Relaxed surfaces of Zr5Cu4 (I4/mmm)

Miller indices refer to the conventional cell with roughly a = 3.2 Å, c = 30.7 Å. A slab's termination, or an adsorbate's site, needn't be the most stable one. Unless it was free, the lattice is the bulk crystal's, which may come from another functional.

A (001) slab (8 Cu and 10 Zr atoms, net moment 0.3 μB), relaxed in r2SCAN with the first 12 atoms held:
18
Lattice="3.2505 0 0 0 3.2505 0 0 0 44.0213" pbc="T T F"
Cu 0 0 12.37
Zr 1.625 1.625 14.03
Cu 0 0 15.7
Zr 1.625 1.625 17.366
Zr 0 0 19.51
Cu 1.625 1.625 21.175
Zr 0 0 22.846
Cu 1.625 1.625 24.506
Zr 0 0 26.111
Cu 1.625 1.625 27.716
Zr 0 0 29.376
Cu 1.625 1.625 31.046
Zr 1.625 1.625 7.55
Cu 0 0 9.094
Zr 1.625 1.625 10.752
Zr 0 0 32.71
Zr 1.625 1.625 34.86
Cu 0 0 36.395

A (001) slab (8 Cu and 10 Zr atoms), relaxed in r2SCAN:
18
Lattice="3.2505 0 0 0 3.2505 0 0 0 43.5481" pbc="T T F"
Zr 1.625 1.625 7.593
Cu 0 0 9.13
Zr 1.625 1.625 10.807
Cu 0 0 12.454
Zr 1.625 1.625 14.087
Cu 0 0 15.707
Zr 1.625 1.625 17.361
Cu 0 0 19.031
Zr 1.625 1.625 20.704
Zr 0 0 22.844
Cu 1.625 1.625 24.517
Zr 0 0 26.187
Cu 1.625 1.625 27.841
Zr 0 0 29.461
Cu 1.625 1.625 31.095
Zr 0 0 32.741
Cu 1.625 1.625 34.418
Zr 0 0 35.955

A (110) slab (40 Cu and 50 Zr atoms), relaxed in r2SCAN:
90
Lattice="4.5969 0 0 0 30.6917 0 0 0 24.1939" pbc="T T F"
Zr 2.298 0 7.348
Zr 0 15.346 7.348
Zr 2.298 3.258 7.539
Zr 0 12.088 7.539
Zr 0 18.604 7.539
Zr 2.298 27.434 7.539
Zr 2.298 6.519 7.551
Zr 0 8.826 7.551
Zr 0 21.865 7.551
Zr 2.298 24.172 7.551
Cu 0 1.744 7.741
Cu 2.298 13.602 7.741
Cu 2.298 17.09 7.741
Cu 0 28.948 7.741
Cu 0 4.804 7.758
Cu 2.298 10.542 7.758
Cu 2.298 20.149 7.758
Cu 0 25.888 7.758
Cu 2.298 1.513 9.606
Cu 0 13.833 9.606
Cu 0 16.859 9.606
Cu 2.298 29.179 9.606
Zr 0 0 9.738
Cu 2.298 4.95 9.725
Zr 0 6.638 9.736
Zr 2.298 8.708 9.736
Cu 0 10.396 9.725
Zr 2.298 15.346 9.738
Cu 0 20.296 9.725
Zr 2.298 21.984 9.736
Zr 0 24.054 9.736
Cu 2.298 25.742 9.725
Zr 0 3.271 9.977
Zr 2.298 12.075 9.977
Zr 2.298 18.617 9.977
Zr 0 27.421 9.977
Zr 2.298 0 12.097
Cu 0 1.445 12.097
Zr 2.298 3.226 12.097
Cu 0 5.084 12.097
Zr 2.298 6.602 12.097
Zr 0 8.744 12.097
Cu 2.298 10.262 12.097
Zr 0 12.12 12.097
Cu 2.298 13.901 12.097
Zr 0 15.346 12.097
Cu 2.298 16.791 12.097
Zr 0 18.572 12.097
Cu 2.298 20.43 12.097
Zr 0 21.948 12.097
Zr 2.298 24.089 12.097
Cu 0 25.608 12.097
Zr 2.298 27.465 12.097
Cu 0 29.247 12.097
Zr 0 3.271 14.217
Zr 2.298 12.075 14.217
Zr 2.298 18.617 14.217
Zr 0 27.421 14.217
Zr 0 0 14.455
Cu 2.298 4.95 14.468
Zr 0 6.638 14.458
Zr 2.298 8.708 14.458
Cu 0 10.396 14.468
Zr 2.298 15.346 14.455
Cu 0 20.296 14.468
Zr 2.298 21.984 14.458
Zr 0 24.054 14.458
Cu 2.298 25.742 14.468
Cu 2.298 1.513 14.588
Cu 0 13.833 14.588
Cu 0 16.859 14.588
Cu 2.298 29.179 14.588
Cu 0 4.804 16.436
Cu 2.298 10.542 16.436
Cu 2.298 20.149 16.436
Cu 0 25.888 16.436
Cu 0 1.744 16.453
Cu 2.298 13.602 16.453
Cu 2.298 17.09 16.453
Cu 0 28.948 16.453
Zr 2.298 6.519 16.643
Zr 0 8.826 16.643
Zr 0 21.865 16.643
Zr 2.298 24.172 16.643
Zr 2.298 3.258 16.655
Zr 0 12.088 16.655
Zr 0 18.604 16.655
Zr 2.298 27.434 16.655
Zr 2.298 0 16.846
Zr 0 15.346 16.846

A (109) slab (40 Cu and 50 Zr atoms), relaxed in r2SCAN with the first 18 atoms held:
90
Lattice="3.2505 0 0 0 42.4007 0 0 0 24.7141" pbc="T T F"
Cu 1.625 6.936 12.233
Zr 0 9.264 12.206
Cu 0 28.137 12.233
Zr 1.625 30.464 12.206
Cu 1.625 2.283 12.288
Zr 0 4.606 12.257
Cu 0 23.484 12.288
Zr 1.625 25.806 12.257
Zr 0 0 12.357
Cu 0 18.917 12.426
Zr 1.625 21.2 12.357
Cu 1.625 40.117 12.426
Zr 1.625 11.937 12.508
Cu 0 14.264 12.481
Zr 1.625 16.594 12.457
Zr 0 33.137 12.508
Cu 1.625 35.464 12.481
Zr 0 37.795 12.457
Zr 0 4.488 7.543
Zr 0 9.018 7.468
Zr 1.625 25.688 7.543
Zr 1.625 30.218 7.468
Zr 0 13.705 7.591
Zr 1.625 34.905 7.591
Cu 1.625 11.315 7.746
Zr 1.625 21.085 7.704
Cu 0 32.516 7.746
Zr 0 42.285 7.704
Cu 1.625 6.771 7.829
Zr 1.625 16.418 7.798
Cu 0 27.971 7.829
Zr 0 37.618 7.798
Cu 1.625 2.197 7.916
Cu 0 23.397 7.916
Cu 0 18.785 8.025
Cu 1.625 39.985 8.025
Cu 1.625 4.519 9.727
Cu 1.625 9.102 9.65
Cu 0 25.719 9.727
Cu 0 30.302 9.65
Zr 0 11.474 9.909
Cu 0 21.134 9.898
Zr 1.625 32.674 9.909
Cu 1.625 42.334 9.898
Zr 0 2.253 10.047
Zr 0 6.811 9.971
Cu 0 16.495 10.022
Zr 1.625 23.454 10.047
Zr 1.625 28.011 9.971
Cu 1.625 37.695 10.022
Zr 1.625 14.162 10.161
Zr 1.625 18.823 10.159
Zr 0 35.362 10.161
Zr 0 40.023 10.159
Zr 0 2.378 14.555
Zr 0 7.039 14.553
Zr 1.625 23.578 14.555
Zr 1.625 28.239 14.553
Cu 1.625 4.706 14.692
Zr 1.625 14.389 14.743
Zr 1.625 18.947 14.667
Cu 0 25.906 14.692
Zr 0 35.59 14.743
Zr 0 40.147 14.667
Cu 1.625 0.067 14.816
Zr 1.625 9.726 14.805
Cu 0 21.267 14.816
Zr 0 30.927 14.805
Cu 0 16.682 14.987
Cu 1.625 37.882 14.987
Cu 0 12.098 15.064
Cu 1.625 33.299 15.064
Cu 1.625 2.416 16.689
Cu 0 23.616 16.689
Cu 0 19.003 16.798
Cu 1.625 40.204 16.798
Zr 0 4.782 16.916
Cu 0 14.43 16.886
Zr 1.625 25.983 16.916
Cu 1.625 35.63 16.886
Zr 0 0.116 17.01
Cu 0 9.885 16.969
Zr 1.625 21.316 17.01
Cu 1.625 31.085 16.969
Zr 1.625 7.496 17.123
Zr 0 28.696 17.123
Zr 1.625 12.182 17.247
Zr 1.625 16.712 17.171
Zr 0 33.383 17.247
Zr 0 37.913 17.171

A (101) slab (32 Cu and 40 Zr atoms), relaxed in r2SCAN with the first 28 atoms held:
72
Lattice="3.2505 0 0 0 30.8633 0 0 0 27.5286" pbc="T T F"
Zr 1.625 14.747 11.428
Zr 0 30.179 11.428
Zr 0 2.562 11.772
Zr 1.625 17.994 11.772
Zr 0 5.88 12.123
Zr 1.625 21.311 12.123
Cu 0 9.668 12.524
Cu 1.625 25.1 12.524
Cu 0 12.98 12.875
Cu 1.625 28.411 12.875
Cu 1.625 0.74 13.213
Cu 0 16.172 13.213
Cu 1.625 4.052 13.564
Cu 0 19.484 13.564
Zr 1.625 7.84 13.965
Zr 0 23.272 13.965
Zr 1.625 11.158 14.316
Zr 0 26.59 14.316
Zr 1.625 14.405 14.66
Zr 0 29.836 14.66
Zr 0 2.22 15.004
Zr 1.625 17.651 15.004
Zr 0 5.537 15.355
Zr 1.625 20.969 15.355
Cu 0 9.326 15.757
Cu 1.625 24.757 15.757
Cu 0 12.637 16.107
Cu 1.625 28.069 16.107
Zr 1.625 8.707 7.63
Zr 0 24.139 7.63
Zr 1.625 11.833 7.988
Zr 0 27.264 7.988
Zr 1.625 15.146 8.151
Zr 0 30.578 8.151
Zr 0 2.841 8.678
Zr 1.625 18.272 8.678
Zr 0 6.335 8.879
Zr 1.625 21.767 8.879
Cu 0 9.964 9.401
Cu 1.625 25.396 9.401
Cu 0 13.452 9.557
Cu 1.625 28.883 9.557
Cu 1.625 0.99 9.961
Cu 0 16.422 9.961
Cu 1.625 4.5 10.224
Cu 0 19.932 10.224
Zr 1.625 8.164 10.784
Zr 0 23.596 10.784
Zr 1.625 11.539 11.082
Zr 0 26.971 11.082
Cu 1.625 0.177 16.48
Cu 0 15.609 16.48
Cu 1.625 3.885 16.805
Cu 0 19.317 16.805
Zr 1.625 7.409 17.248
Zr 0 22.84 17.248
Zr 1.625 10.768 17.533
Zr 0 26.199 17.533
Zr 0 1.876 18.047
Zr 1.625 17.308 18.047
Zr 1.625 13.962 18.091
Zr 0 29.394 18.091
Zr 0 5.171 18.65
Zr 1.625 20.603 18.65
Cu 0 8.985 18.857
Cu 1.625 24.417 18.857
Cu 0 11.993 19.289
Cu 1.625 27.424 19.289
Cu 1.625 0.348 19.548
Cu 0 15.78 19.548
Cu 1.625 3.049 19.806
Cu 0 18.481 19.806

A (107) slab (32 Cu and 40 Zr atoms), relaxed in r2SCAN with the first 26 atoms held:
72
Lattice="3.2505 0 0 0 38.2061 0 0 0 25.1313" pbc="T T F"
Zr 1.625 15.918 10.765
Zr 0 35.021 10.765
Cu 0 13.617 11.082
Cu 1.625 32.72 11.082
Zr 1.625 11.36 11.431
Zr 0 30.463 11.431
Cu 0 9.102 11.781
Cu 1.625 28.205 11.781
Zr 1.625 6.801 12.098
Zr 0 25.904 12.098
Cu 0 4.491 12.409
Cu 1.625 23.594 12.409
Zr 1.625 2.185 12.722
Zr 0 21.288 12.722
Zr 1.625 18.598 12.751
Zr 0 37.701 12.751
Cu 0 16.292 13.065
Cu 1.625 35.395 13.065
Zr 1.625 13.982 13.376
Zr 0 33.086 13.376
Cu 0 11.681 13.693
Cu 1.625 30.784 13.693
Zr 1.625 9.424 14.043
Zr 0 28.527 14.043
Cu 0 7.166 14.392
Cu 1.625 26.27 14.392
Zr 0 3.343 7.614
Zr 1.625 22.446 7.614
Zr 1.625 6.018 7.7
Zr 0 25.121 7.7
Zr 1.625 17.823 8.034
Zr 0 36.927 8.034
Cu 1.625 1.029 8.069
Cu 0 20.132 8.069
Cu 0 15.646 8.641
Cu 1.625 34.749 8.641
Zr 1.625 13.337 8.809
Zr 0 32.44 8.809
Cu 0 11.057 9.322
Cu 1.625 30.16 9.322
Zr 1.625 8.699 9.456
Zr 0 27.802 9.456
Cu 0 6.365 9.869
Cu 1.625 25.468 9.869
Zr 1.625 4.035 10.137
Zr 0 23.138 10.137
Zr 0 1.374 10.201
Cu 0 18.137 10.211
Zr 1.625 20.477 10.201
Cu 1.625 37.24 10.211
Zr 1.625 4.899 14.655
Zr 0 24.002 14.655
Cu 0 2.661 15.041
Cu 1.625 21.765 15.041
Zr 1.625 0.238 15.274
Zr 0 19.341 15.274
Zr 1.625 16.676 15.386
Zr 0 35.779 15.386
Cu 0 14.321 15.497
Cu 1.625 33.424 15.497
Zr 1.625 12.04 15.963
Zr 0 31.143 15.963
Cu 0 9.712 16.151
Cu 1.625 28.815 16.151
Zr 1.625 7.446 16.66
Zr 0 26.549 16.66
Cu 0 5.126 16.788
Cu 1.625 24.229 16.788
Zr 1.625 2.891 17.252
Zr 0 21.994 17.252
Cu 0 0.57 17.384
Cu 1.625 19.673 17.384

A (103) slab (32 Cu and 40 Zr atoms, net moment 0.4 μB), relaxed in r2SCAN with the first 30 atoms held:
72
Lattice="3.2505 0 0 0 32.2036 0 0 0 27.3917" pbc="T T F"
Zr 0 7.275 11.534
Zr 1.625 23.377 11.534
Cu 1.625 2.022 11.57
Zr 1.625 12.99 11.644
Cu 0 18.124 11.57
Zr 0 29.092 11.644
Zr 0 0 12.633
Cu 1.625 5.196 12.578
Zr 1.625 16.102 12.633
Cu 0 21.298 12.578
Cu 0 10.906 12.687
Cu 1.625 27.008 12.687
Zr 0 3.112 13.622
Zr 1.625 19.213 13.622
Zr 1.625 8.826 13.732
Cu 0 14.08 13.696
Zr 0 24.928 13.732
Cu 1.625 30.182 13.696
Zr 0 6.291 14.632
Zr 1.625 22.393 14.632
Cu 1.625 1.038 14.668
Zr 1.625 12.006 14.742
Cu 0 17.139 14.668
Zr 0 28.108 14.742
Cu 1.625 4.211 15.676
Zr 1.625 15.118 15.731
Cu 0 20.313 15.676
Zr 0 31.219 15.731
Cu 0 9.922 15.785
Cu 1.625 26.024 15.785
Cu 0 16.112 7.608
Zr 1.625 10.882 7.704
Zr 0 27.003 7.702
Cu 1.625 3.251 8.548
Zr 0 8.347 8.493
Zr 1.625 13.944 8.549
Cu 0 18.986 8.486
Zr 1.625 24.482 8.488
Zr 0 30.02 8.686
Zr 0 1.078 9.467
Zr 1.625 17.063 9.522
Cu 1.625 6.201 9.561
Cu 0 22.358 9.591
Cu 0 11.861 9.657
Cu 1.625 27.898 9.672
Zr 1.625 20.199 10.43
Zr 0 4.106 10.505
Cu 1.625 31.306 10.538
Cu 0 15.028 10.618
Zr 1.625 9.785 10.685
Zr 0 25.879 10.7
Zr 0 2.102 16.694
Zr 1.625 18.25 16.673
Zr 1.625 7.808 16.797
Zr 0 23.923 16.844
Cu 1.625 29.316 16.839
Cu 0 13.08 16.861
Zr 0 5.334 17.747
Cu 0 16.118 17.736
Zr 1.625 21.427 17.743
Zr 1.625 11.021 17.826
Zr 0 27.171 17.773
Cu 1.625 32.038 17.786
Cu 1.625 3.175 18.575
Cu 0 19.251 18.581
Cu 0 8.802 18.687
Zr 1.625 14.149 18.831
Cu 1.625 25.175 18.757
Zr 0 30.135 18.987
Zr 0 1.104 19.571
Zr 1.625 17.219 19.613
Cu 1.625 27.854 19.762

A (105) slab (32 Cu and 40 Zr atoms), relaxed in r2SCAN with the first 28 atoms held:
72
Lattice="3.2505 0 0 0 34.7293 0 0 0 26.3023" pbc="T T F"
Zr 1.625 14.322 11.058
Zr 0 31.687 11.058
Zr 0 4.312 11.274
Zr 1.625 21.677 11.274
Cu 0 12.143 11.743
Cu 1.625 29.508 11.743
Cu 1.625 2.08 11.931
Cu 0 19.444 11.931
Zr 1.625 9.916 12.402
Zr 0 27.28 12.402
Zr 1.625 17.208 12.586
Zr 0 34.572 12.586
Cu 0 7.679 13.057
Cu 1.625 25.044 13.057
Cu 0 14.98 13.245
Cu 1.625 32.345 13.245
Zr 1.625 5.446 13.714
Zr 0 22.811 13.714
Zr 1.625 12.801 13.93
Zr 0 30.166 13.93
Zr 0 2.791 14.147
Zr 1.625 20.156 14.147
Cu 0 10.622 14.616
Cu 1.625 27.987 14.616
Cu 1.625 0.559 14.804
Cu 0 17.923 14.804
Zr 1.625 8.395 15.275
Zr 0 25.759 15.275
Cu 1.625 0.871 7.629
Cu 0 18.236 7.629
Zr 1.625 8.54 8.155
Zr 1.625 15.98 8.238
Zr 0 25.905 8.155
Zr 0 33.345 8.238
Zr 0 5.903 8.478
Zr 1.625 23.267 8.478
Cu 0 13.755 9.001
Cu 1.625 31.12 9.001
Cu 1.625 3.606 9.147
Cu 0 20.97 9.147
Zr 1.625 11.422 9.5
Zr 0 28.786 9.5
Zr 0 1.374 9.71
Zr 1.625 18.738 9.71
Cu 0 9.189 10.244
Cu 1.625 26.554 10.244
Cu 0 16.478 10.417
Cu 1.625 33.842 10.417
Zr 1.625 6.94 10.884
Zr 0 24.304 10.884
Zr 1.625 15.677 15.418
Zr 0 33.042 15.418
Cu 0 6.259 15.933
Cu 1.625 23.624 15.933
Cu 0 13.301 16.099
Cu 1.625 30.666 16.099
Zr 1.625 3.907 16.526
Zr 0 21.271 16.526
Zr 1.625 11.19 16.905
Zr 0 28.555 16.905
Zr 0 1.306 17.044
Zr 1.625 18.671 17.044
Cu 0 8.866 17.354
Cu 1.625 26.231 17.354
Cu 0 16.4 17.461
Cu 1.625 33.764 17.461
Zr 1.625 6.721 18.12
Zr 1.625 14.205 18.09
Zr 0 24.086 18.12
Zr 0 31.57 18.09
Cu 0 4.409 18.588
Cu 1.625 21.774 18.588

A (100) slab (32 Cu and 40 Zr atoms), relaxed in r2SCAN with the first 36 atoms held:
72
Lattice="3.2505 0 0 0 30.6917 0 0 0 26.3768" pbc="T T F"
Zr 0 0 10.751
Zr 0 3.265 10.751
Zr 0 6.601 10.751
Cu 0 10.411 10.751
Cu 0 13.741 10.751
Cu 0 16.951 10.751
Cu 0 20.281 10.751
Zr 0 24.091 10.751
Zr 0 27.427 10.751
Cu 1.625 1.605 12.376
Cu 1.625 4.935 12.376
Zr 1.625 8.745 12.376
Zr 1.625 12.081 12.376
Zr 1.625 15.346 12.376
Zr 1.625 18.611 12.376
Zr 1.625 21.947 12.376
Cu 1.625 25.756 12.376
Cu 1.625 29.087 12.376
Zr 0 0 14.001
Zr 0 3.265 14.001
Zr 0 6.601 14.001
Cu 0 10.411 14.001
Cu 0 13.741 14.001
Cu 0 16.951 14.001
Cu 0 20.281 14.001
Zr 0 24.091 14.001
Zr 0 27.427 14.001
Cu 1.625 1.605 15.626
Cu 1.625 4.935 15.626
Zr 1.625 8.745 15.626
Zr 1.625 12.081 15.626
Zr 1.625 15.346 15.626
Zr 1.625 18.611 15.626
Zr 1.625 21.947 15.626
Cu 1.625 25.756 15.626
Cu 1.625 29.087 15.626
Zr 0 0 7.457
Zr 0 3.261 7.639
Zr 0 6.585 7.555
Cu 0 10.392 7.644
Cu 0 13.637 7.589
Cu 0 17.054 7.589
Cu 0 20.3 7.644
Zr 0 24.106 7.555
Zr 0 27.431 7.639
Zr 1.625 15.346 9.044
Cu 1.625 1.51 9.067
Cu 1.625 5.023 9.097
Zr 1.625 8.692 9.086
Zr 1.625 12.063 9.112
Zr 1.625 18.629 9.112
Zr 1.625 22 9.086
Cu 1.625 25.669 9.097
Cu 1.625 29.181 9.067
Zr 0 0 17.332
Zr 0 3.284 17.264
Zr 0 6.656 17.291
Cu 0 10.322 17.279
Cu 0 13.835 17.31
Cu 0 16.857 17.31
Cu 0 20.369 17.279
Zr 0 24.036 17.291
Zr 0 27.408 17.264
Cu 1.625 4.953 18.731
Zr 1.625 12.084 18.737
Zr 1.625 18.608 18.737
Cu 1.625 25.738 18.731
Cu 1.625 1.709 18.786
Zr 1.625 8.763 18.824
Zr 1.625 21.929 18.824
Cu 1.625 28.982 18.786
Zr 1.625 15.346 18.92

A (114) slab (40 Cu and 50 Zr atoms), relaxed in r2SCAN:
90
Lattice="4.5969 0 0 0 32.0391 0 0 0 25.681" pbc="T T F"
Zr 0 10.786 7.814
Zr 2.298 26.806 7.814
Cu 2.298 3.573 8.019
Cu 0 19.593 8.019
Cu 2.298 12.381 8.159
Cu 0 28.4 8.159
Zr 0 13.996 8.288
Zr 2.298 30.016 8.288
Zr 0 5.007 8.373
Zr 2.298 21.027 8.373
Zr 2.298 7.093 8.809
Zr 0 23.113 8.809
Cu 2.298 15.574 9.094
Cu 0 31.594 9.094
Cu 0 8.468 9.244
Cu 2.298 24.488 9.244
Zr 2.298 1.101 9.254
Zr 0 17.121 9.254
Cu 0 2.531 9.67
Cu 2.298 18.551 9.67
Zr 2.298 10.187 9.795
Zr 0 26.207 9.795
Cu 0 12.021 10.147
Cu 2.298 28.041 10.147
Zr 2.298 4.383 10.434
Zr 0 20.403 10.434
Zr 2.298 13.391 10.607
Zr 0 29.41 10.607
Cu 0 14.92 10.874
Cu 2.298 30.94 10.874
Zr 0 6.44 11.081
Zr 2.298 22.459 11.081
Cu 2.298 7.896 11.415
Cu 0 23.915 11.415
Zr 0 0.473 11.631
Zr 2.298 16.493 11.631
Cu 2.298 1.949 11.863
Zr 0 9.641 11.911
Cu 0 17.968 11.863
Zr 2.298 25.661 11.911
Cu 2.298 11.284 12.406
Cu 0 27.304 12.406
Zr 0 3.672 12.458
Zr 2.298 19.691 12.458
Zr 0 12.722 12.841
Zr 2.298 28.741 12.841
Zr 2.298 5.752 13.223
Zr 0 21.772 13.223
Cu 2.298 14.159 13.275
Cu 0 30.179 13.275
Cu 0 7.475 13.818
Zr 0 15.802 13.77
Cu 2.298 23.495 13.818
Zr 2.298 31.822 13.77
Zr 2.298 8.95 14.05
Zr 0 24.97 14.05
Cu 0 1.528 14.266
Cu 2.298 17.548 14.266
Zr 2.298 2.984 14.6
Zr 0 19.004 14.6
Cu 0 10.523 14.807
Cu 2.298 26.543 14.807
Zr 2.298 12.053 15.074
Zr 0 28.073 15.074
Zr 0 5.04 15.247
Zr 2.298 21.06 15.247
Cu 0 13.422 15.534
Cu 2.298 29.442 15.534
Zr 2.298 15.256 15.886
Zr 0 31.276 15.886
Cu 2.298 6.893 16.011
Cu 0 22.913 16.011
Cu 2.298 0.956 16.437
Zr 0 8.323 16.427
Cu 0 16.975 16.437
Zr 2.298 24.343 16.427
Cu 2.298 9.87 16.587
Cu 0 25.889 16.587
Zr 0 2.331 16.872
Zr 2.298 18.35 16.872
Zr 2.298 4.417 17.308
Zr 0 20.437 17.308
Zr 0 11.447 17.393
Zr 2.298 27.467 17.393
Cu 2.298 13.063 17.522
Cu 0 29.082 17.522
Cu 0 5.851 17.662
Cu 2.298 21.87 17.662
Zr 0 14.657 17.867
Zr 2.298 30.677 17.867
